Relaxed structures from a DFT study of C on As's site at the Ga core of the 90° Shockley partial in GaAs (F-43m)

They can include metastable forms and reference structures, such as a clean host or a free molecule. Learned potentials proposed many of the starting structures, and made any amorphous part.

The defect in the dipole's cell (As287CGa288, charge -1), relaxed in r2SCAN:
576
Lattice="19.6274 -19.6999 0.0151 21.968 19.6999 -0.0305 0 0 16.0337" pbc="T T T"
As 15.682 -13.528 0.008
Ga 18.006 -12.71 0.01
As 17.97 -10.249 0.007
As 24.878 -10.237 0.002
Ga 20.29 -9.436 0.005
As 20.321 -6.976 0.005
As 27.2 -6.99 0.001
Ga 22.638 -6.154 0.003
Ga 29.504 -6.201 0.019
As 22.757 -3.692 0
As 29.562 -3.742 0.013
Ga 25.077 -2.862 -0.007
As 18.515 -0.426 -0.005
Ga 7.911 0.344 0.017
Ga 1.133 0.408 0.011
As 35.448 2.833 0.001
As 21.134 2.87 -0.005
As 14.355 2.996 -0.009
Ga 16.635 3.747 0.001
Ga 23.464 3.711 -0.008
Ga 37.763 3.714 -0.014
As 30.6 6.119 0.026
As 16.71 6.184 0.006
As 23.58 6.166 -0.004
Ga 19.002 6.992 -0.002
Ga 25.91 6.985 0
Ga 32.934 6.989 -0.01
As 12.132 9.405 -0.013
As 19.027 9.44 0.002
As 25.95 9.444 -0.004
Ga 14.428 10.201 0.026
Ga 21.325 10.27 -0.008
Ga 28.276 10.281 0.007
As 21.29 12.725 -0.011
As 28.257 12.739 -0.02
Ga 16.69 13.464 -0.009
Ga 23.597 13.55 -0.019
Ga 18.86 16.799 -0.021
As 3.48 -0.422 0.059
Ga 30.586 3.632 0.083
As 14.405 12.643 0.068
Ga 31.874 -3.014 0.216
Ga 13.875 0.613 0.273
As 32.431 -0.623 0.724
Ga 11.633 0.601 1.307
As 34.727 -0.612 1.742
Ga 12.178 -6.048 1.941
As 12.238 -3.569 1.852
As 28.787 -0.471 1.948
Ga 24.316 0.428 1.932
As 10.966 2.926 1.897
Ga 8.704 7.002 1.945
As 16.988 -16.816 2.009
Ga 19.296 -15.988 2.013
As 19.174 -13.535 2.011
As 26.049 -13.521 1.986
Ga 14.473 -12.737 2.013
Ga 21.482 -12.722 2.007
As 14.463 -10.257 2.004
As 21.441 -10.264 2.007
As 28.306 -10.263 1.989
Ga 30.615 -9.513 2.002
Ga 9.818 -9.374 2.025
Ga 16.799 -9.429 2.012
Ga 23.742 -9.436 2.009
As 30.606 -7.083 2.008
As 16.834 -6.961 2.015
As 23.766 -6.982 2.007
As 9.828 -6.888 2.009
Ga 19.17 -6.152 2.01
Ga 26.071 -6.175 2.002
As 5.042 -3.674 2.017
As 19.286 -3.69 2.009
As 26.161 -3.716 1.999
Ga 35.112 -3.032 2.009
Ga 21.626 -2.858 1.998
Ga 28.466 -2.93 2.013
Ga 7.361 -2.797 2.014
Ga 14.673 -2.814 1.978
As 21.96 -0.409 1.983
Ga 17.491 0.407 2.032
Ga 39.287 0.43 1.967
As 4.242 2.86 1.998
As 17.712 2.866 2.005
As 24.631 2.875 1.986
Ga 34.157 3.588 2.005
Ga 6.5 3.732 1.951
Ga 20.013 3.698 2.004
Ga 27.004 3.676 1.996
Ga 13.208 3.813 1.969
As 27.087 6.145 1.999
As 34.097 6.09 1.988
As 13.269 6.234 2.002
As 20.126 6.154 2.003
Ga 15.572 6.982 2.01
Ga 22.433 6.99 2.002
Ga 29.435 6.956 2.038
As 15.582 9.419 2.025
As 22.474 9.448 2
As 29.463 9.44 2.01
Ga 17.872 10.242 2.007
Ga 24.79 10.276 1.998
As 17.837 12.691 2.006
As 24.769 12.735 1.992
Ga 20.124 13.526 1.994
Ga 27.094 13.567 1.99
As 20.028 15.981 1.978
Ga 22.319 16.814 1.967
As 21.976 19.271 1.977
Ga 32.891 -6.303 2.115
As 15.204 -0.403 2.062
Ga 4.664 0.41 2.057
As 31.707 2.78 2.136
As 32.859 -3.87 2.24
As 7.045 -0.346 2.188
Ga 31.032 0.404 2.451
As 11.752 -0.369 3.634
Ga 11.185 -2.76 3.913
As 38.088 -0.427 3.912
Ga 27.64 0.409 3.903
Ga 35.701 0.423 3.879
Ga 9.856 3.791 3.926
As 9.845 6.226 3.943
As 20.445 -16.829 4.017
Ga 22.739 -16.003 4.02
As 22.622 -13.551 4.014
As 15.677 -13.54 4.014
Ga 18.003 -12.717 4.014
Ga 24.916 -12.736 4.008
As 10.98 -10.253 4.024
As 17.969 -10.257 4.013
As 24.867 -10.285 4.008
Ga 27.16 -9.483 3.999
Ga 13.305 -9.383 4.004
Ga 20.29 -9.443 4.011
As 20.322 -6.983 4.01
As 27.157 -7.047 4.006
As 13.323 -6.898 3.981
Ga 29.466 -6.335 4.012
Ga 22.634 -6.153 4.008
Ga 15.677 -6.108 4.021
Ga 8.679 -5.996 4.024
As 29.459 -3.918 4.001
As 36.251 -3.764 4.03
As 22.745 -3.696 4.004
As 15.772 -3.643 4.032
As 8.697 -3.491 4.025
Ga 3.808 -2.881 4.016
Ga 18.15 -2.851 4.019
Ga 25.062 -2.874 3.999
As 3.457 -0.427 4.015
As 25.339 -0.42 3.974
Ga 1.141 0.415 3.993
Ga 14.047 0.388 4.05
Ga 20.861 0.42 4.025
As 28.145 2.833 4.024
As 14.28 2.864 3.958
As 21.149 2.872 4.005
As 35.417 2.868 3.995
As 7.573 2.985 3.989
Ga 16.573 3.679 4.003
Ga 23.48 3.706 3.996
Ga 37.761 3.702 3.977
As 16.679 6.136 4.012
As 23.594 6.167 4
Ga 12.135 7.011 4.004
Ga 18.977 6.961 4.006
Ga 25.924 6.994 4.001
Ga 32.94 6.957 4.007
As 12.129 9.44 4.01
As 19.012 9.414 4.007
As 25.971 9.462 4
Ga 14.439 10.192 4.038
Ga 21.31 10.253 4.004
Ga 28.304 10.308 4.008
As 21.278 12.709 3.999
As 28.311 12.788 3.997
Ga 16.692 13.483 4.018
Ga 23.584 13.532 3.995
As 23.474 15.986 3.985
Ga 18.872 16.82 3.979
As 18.513 -0.407 4.078
Ga 30.568 3.621 4.131
As 30.595 6.106 4.072
As 14.425 12.623 4.078
Ga 31.669 -3.041 4.243
Ga 8.078 0.594 4.286
As 31.152 -0.635 4.77
Ga 10.312 0.587 5.334
As 28.848 -0.619 5.762
As 34.78 -0.476 5.925
Ga 39.265 0.419 5.93
As 10.936 2.915 5.909
As 16.965 -16.825 6.016
Ga 19.282 -16 6.021
As 19.164 -13.543 6.022
As 26.047 -13.519 6.028
Ga 14.51 -12.696 6.019
Ga 21.475 -12.73 6.022
As 21.432 -10.272 6.018
As 28.308 -10.266 6.003
As 14.482 -10.23 6.008
Ga 30.609 -9.488 6.031
Ga 9.818 -9.379 6.031
Ga 16.814 -9.42 6.017
Ga 23.733 -9.447 6.008
As 30.604 -7.056 6.039
As 16.848 -6.96 6.014
As 23.752 -6.995 6.012
As 9.827 -6.894 6.029
Ga 19.181 -6.152 6.015
Ga 26.057 -6.204 6.011
Ga 12.175 -6.052 6.006
As 26.122 -3.756 6.01
As 5.016 -3.705 6.019
As 19.296 -3.695 6.019
As 12.224 -3.569 6.005
Ga 28.422 -3.025 5.985
Ga 21.635 -2.865 6.015
Ga 35.086 -2.941 6.016
As 21.976 -0.417 6.021
Ga 24.296 0.44 6
As 4.237 2.865 6.014
As 17.687 2.861 6.014
As 24.615 2.885 6.009
Ga 6.505 3.734 6.027
Ga 13.226 3.705 5.974
Ga 20.004 3.686 6.006
Ga 26.972 3.705 6.002
Ga 34.235 3.704 6.04
As 20.12 6.146 6.01
As 13.255 6.157 5.992
As 27.076 6.165 6.013
As 34.151 6.168 6.016
Ga 8.709 6.992 5.966
Ga 15.551 6.955 6.019
Ga 22.431 6.978 6.005
Ga 29.42 6.984 6.049
As 15.575 9.399 6.039
As 22.47 9.436 6.006
As 29.457 9.458 6.023
Ga 17.869 10.221 6.012
Ga 24.786 10.261 6.005
As 17.844 12.669 6.01
As 24.758 12.718 6
Ga 20.124 13.531 6.002
Ga 27.08 13.544 6.003
As 20.027 15.99 5.992
Ga 22.32 16.824 5.998
As 21.992 19.283 5.968
Ga 32.899 -6.291 6.092
Ga 7.322 -2.819 6.056
Ga 14.627 -2.784 6.059
As 6.761 -0.41 6.1
Ga 4.482 0.4 6.058
Ga 17.307 0.415 6.076
As 32.872 -3.855 6.171
As 14.914 -0.333 6.207
As 31.909 2.832 6.152
Ga 32.552 0.449 6.458
As 10.208 -0.41 7.632
Ga 10.815 -2.806 7.926
As 25.5 -0.419 7.94
Ga 27.894 0.424 7.899
Ga 35.934 0.396 7.882
Ga 9.865 3.75 7.932
As 20.44 -16.832 8.029
Ga 22.737 -16.013 8.035
As 22.629 -13.55 8.026
As 15.682 -13.528 8.027
Ga 18.006 -12.71 8.028
Ga 24.909 -12.684 8.015
As 17.97 -10.249 8.025
As 24.878 -10.238 8.015
Ga 13.309 -9.405 8.016
Ga 20.29 -9.436 8.023
Ga 27.183 -9.44 8.005
As 20.321 -6.976 8.024
As 27.2 -6.99 8.016
As 13.347 -6.937 7.994
Ga 22.638 -6.154 8.02
Ga 29.504 -6.201 8.035
Ga 8.613 -6.1 8.045
Ga 15.69 -6.135 8.021
As 36.234 -3.793 8.004
As 15.783 -3.679 8.039
As 22.757 -3.692 8.019
As 29.562 -3.742 8.028
Ga 18.153 -2.871 8.03
Ga 25.077 -2.862 8.011
As 18.514 -0.427 8.025
As 38.231 -0.435 7.965
Ga 1.129 0.408 8.045
Ga 20.837 0.419 8.005
As 7.627 2.843 8.01
As 35.447 2.833 8.02
As 21.133 2.869 8.015
As 28.183 2.864 7.983
As 14.347 2.988 8.012
Ga 16.628 3.742 8.019
Ga 23.464 3.71 8.011
Ga 37.763 3.714 8.004
As 30.601 6.118 8.049
As 9.838 6.19 7.964
As 16.707 6.18 8.024
As 23.58 6.165 8.015
Ga 12.134 6.969 7.994
Ga 18.999 6.989 8.016
Ga 25.91 6.985 8.019
Ga 32.934 6.988 8.024
As 12.132 9.404 8.004
As 19.025 9.438 8.02
As 25.95 9.444 8.015
Ga 14.427 10.201 8.043
Ga 21.323 10.268 8.011
Ga 28.275 10.28 8.028
As 21.288 12.724 8.007
As 28.256 12.738 8.02
Ga 16.689 13.464 8.007
Ga 23.595 13.548 8.007
As 23.518 16.004 8.006
Ga 18.859 16.799 7.996
As 10.968 -10.218 8.055
As 8.507 -3.654 8.111
Ga 3.878 -2.871 8.065
As 3.475 -0.423 8.106
Ga 7.918 0.345 8.103
Ga 30.586 3.632 8.102
As 14.405 12.642 8.084
Ga 31.874 -3.013 8.231
Ga 13.851 0.607 8.302
As 32.431 -0.623 8.739
Ga 11.61 0.573 9.363
As 34.726 -0.612 9.758
As 12.128 -3.562 9.948
As 10.962 2.916 9.919
As 16.988 -16.816 10.028
Ga 19.297 -15.988 10.033
As 19.174 -13.535 10.029
As 26.046 -13.509 10.003
Ga 14.474 -12.735 10.033
Ga 21.483 -12.722 10.027
As 14.464 -10.255 10.027
As 21.441 -10.264 10.024
As 28.306 -10.261 10.005
Ga 30.615 -9.511 10.018
Ga 16.8 -9.43 10.031
Ga 23.742 -9.436 10.023
As 30.606 -7.081 10.024
As 16.833 -6.962 10.038
As 23.768 -6.982 10.022
Ga 19.169 -6.154 10.03
Ga 26.072 -6.175 10.018
Ga 12.15 -6.034 9.951
As 19.291 -3.693 10.037
As 26.164 -3.716 10.015
Ga 35.11 -3.032 10.024
Ga 21.63 -2.859 10.019
Ga 28.468 -2.93 10.029
Ga 14.596 -2.816 10.03
As 28.789 -0.471 9.965
As 21.962 -0.409 10.003
Ga 24.318 0.43 9.951
Ga 39.282 0.431 9.987
As 4.254 2.841 10.02
As 17.703 2.861 10.023
As 24.633 2.878 10.004
Ga 34.157 3.586 10.025
Ga 6.496 3.749 9.975
Ga 20.007 3.696 10.022
Ga 27.006 3.681 10.015
Ga 13.201 3.807 9.992
As 34.1 6.088 10.012
As 13.266 6.229 10.02
As 20.124 6.152 10.02
As 27.089 6.151 10.017
Ga 8.705 7.005 9.963
Ga 15.568 6.978 10.028
Ga 22.432 6.991 10.02
As 15.58 9.416 10.042
As 22.476 9.449 10.018
As 29.464 9.453 10.033
Ga 17.869 10.239 10.025
Ga 24.792 10.283 10.019
As 17.834 12.688 10.023
As 24.772 12.74 10.012
Ga 20.12 13.524 10.012
Ga 27.09 13.593 10.035
As 20.017 15.978 9.999
Ga 22.304 16.811 9.998
As 21.967 19.268 10.002
Ga 9.802 -9.324 10.07
As 9.796 -6.823 10.084
Ga 32.891 -6.302 10.131
As 5.131 -3.653 10.076
As 15.177 -0.413 10.089
Ga 4.702 0.38 10.101
Ga 17.469 0.402 10.055
Ga 29.436 6.966 10.059
As 31.708 2.779 10.154
As 32.857 -3.87 10.255
As 7.092 -0.412 10.266
Ga 7.566 -2.905 10.384
Ga 31.034 0.404 10.468
As 11.665 -0.493 11.647
Ga 10.698 -2.908 11.939
As 38.082 -0.428 11.93
Ga 27.643 0.411 11.92
Ga 35.698 0.421 11.896
Ga 9.863 3.802 11.945
As 20.451 -16.829 12.033
Ga 22.75 -16.013 12.037
As 22.625 -13.557 12.031
As 15.679 -13.54 12.031
Ga 18.004 -12.718 12.031
Ga 24.913 -12.727 12.024
As 17.971 -10.259 12.03
As 24.866 -10.279 12.025
As 10.978 -10.24 12.042
Ga 27.161 -9.482 12.015
Ga 13.302 -9.368 12.021
Ga 20.291 -9.443 12.028
As 20.325 -6.985 12.027
As 27.158 -7.046 12.023
As 13.305 -6.887 11.998
Ga 29.467 -6.335 12.028
Ga 22.637 -6.155 12.024
Ga 15.66 -6.111 12.038
Ga 8.671 -5.623 12.036
As 29.46 -3.918 12.018
As 36.243 -3.765 12.048
As 22.753 -3.698 12.02
As 15.752 -3.645 12.048
C 8.651 -3.542 12.028
Ga 3.823 -2.911 12.034
Ga 18.136 -2.852 12.036
Ga 25.068 -2.874 12.015
As 3.453 -0.449 12.031
As 25.343 -0.42 11.99
Ga 1.145 0.415 12.009
Ga 20.858 0.421 12.041
As 14.258 2.833 11.974
As 28.147 2.835 12.041
As 21.15 2.874 12.02
As 35.418 2.864 12.012
As 7.576 3.019 12.009
Ga 16.553 3.662 12.019
Ga 23.482 3.712 12.012
Ga 37.76 3.703 11.994
As 16.671 6.124 12.029
As 9.848 6.235 11.961
As 23.601 6.176 12.017
Ga 12.137 7.016 12.02
Ga 18.971 6.954 12.023
Ga 25.933 7.014 12.018
Ga 32.938 6.967 12.024
As 12.13 9.445 12.027
As 19.009 9.409 12.023
As 25.991 9.487 12.016
Ga 21.307 10.25 12.021
Ga 28.326 10.367 12.024
As 21.274 12.705 12.016
As 28.363 12.858 12.013
Ga 16.691 13.483 12.035
Ga 23.578 13.531 12.012
As 23.476 15.983 12.002
Ga 18.862 16.819 11.996
As 18.508 -0.408 12.094
Ga 13.965 0.338 12.062
Ga 30.569 3.624 12.148
As 30.596 6.11 12.089
Ga 14.439 10.194 12.055
As 14.424 12.624 12.095
Ga 31.67 -3.041 12.259
Ga 8.071 0.64 12.313
As 31.154 -0.636 12.787
Ga 10.313 0.602 13.331
Ga 7.549 -2.934 13.698
As 28.849 -0.619 13.779
As 12.124 -3.56 13.95
As 34.779 -0.476 13.943
Ga 39.262 0.419 13.944
As 10.946 2.921 13.925
As 16.966 -16.824 14.031
Ga 19.282 -16 14.035
As 19.165 -13.544 14.038
As 26.044 -13.503 14.045
Ga 14.51 -12.693 14.034
Ga 21.476 -12.731 14.036
As 21.433 -10.272 14.035
As 28.309 -10.261 14.021
As 14.483 -10.228 14.02
Ga 30.61 -9.486 14.048
Ga 16.815 -9.421 14.032
Ga 23.734 -9.447 14.027
Ga 9.802 -9.326 14.019
As 16.847 -6.962 14.025
As 23.754 -6.995 14.03
As 9.793 -6.825 13.984
Ga 19.18 -6.154 14.029
Ga 26.058 -6.204 14.028
Ga 12.146 -6.034 14.026
As 26.124 -3.756 14.028
As 5.117 -3.683 13.99
As 19.303 -3.698 14.024
Ga 28.424 -3.025 14.003
Ga 21.64 -2.865 14.026
Ga 35.084 -2.941 14.035
Ga 14.557 -2.787 14.042
As 21.979 -0.417 14.034
Ga 4.529 0.372 14.046
Ga 24.298 0.442 14.014
As 4.25 2.848 14.025
As 17.682 2.858 14.027
As 24.617 2.887 14.025
Ga 13.23 3.711 13.985
Ga 20.001 3.685 14.02
Ga 26.973 3.709 14.017
Ga 6.5 3.756 14.039
As 20.119 6.145 14.025
As 13.258 6.161 14.008
As 27.078 6.171 14.028
As 34.153 6.166 14.025
Ga 8.71 6.998 13.982
Ga 15.553 6.957 14.034
Ga 22.431 6.98 14.02
As 22.473 9.438 14.021
As 29.457 9.472 14.033
Ga 17.869 10.221 14.028
Ga 24.79 10.268 14.018
As 17.842 12.668 14.027
As 24.762 12.723 14.013
Ga 20.122 13.53 14.018
Ga 27.078 13.57 13.991
As 20.019 15.989 14.005
Ga 22.309 16.821 14.003
As 21.987 19.282 13.978
As 30.604 -7.054 14.056
Ga 32.9 -6.29 14.109
As 6.798 -0.504 14.059
Ga 17.293 0.412 14.085
Ga 34.236 3.702 14.054
Ga 29.421 6.995 14.061
As 15.575 9.4 14.055
As 32.87 -3.855 14.189
As 14.893 -0.341 14.211
As 31.909 2.831 14.168
Ga 32.552 0.449 14.475
As 10.213 -0.398 15.646
Ga 10.818 -2.798 15.918
Ga 27.894 0.424 15.914
Ga 35.935 0.396 15.899
Ga 9.864 3.752 15.94
As 20.44 -16.831 16.041
Ga 22.737 -16.013 16.036
As 22.629 -13.55 16.039
Ga 24.908 -12.682 16.036
As 10.968 -10.217 16.034
Ga 13.309 -9.404 16.027
Ga 27.183 -9.44 16.024
As 13.346 -6.936 15.999
Ga 8.615 -6.097 16.031
Ga 15.69 -6.135 16.03
As 36.235 -3.793 16.022
As 8.508 -3.652 15.961
As 15.787 -3.679 16.005
Ga 3.886 -2.869 16.005
Ga 18.156 -2.871 16.024
As 25.5 -0.418 15.955
As 38.231 -0.435 15.981
Ga 20.838 0.42 16.015
As 7.625 2.843 16.003
As 28.183 2.864 15.998
As 9.837 6.192 15.979
Ga 12.134 6.97 16.009
As 23.523 16.006 15.995
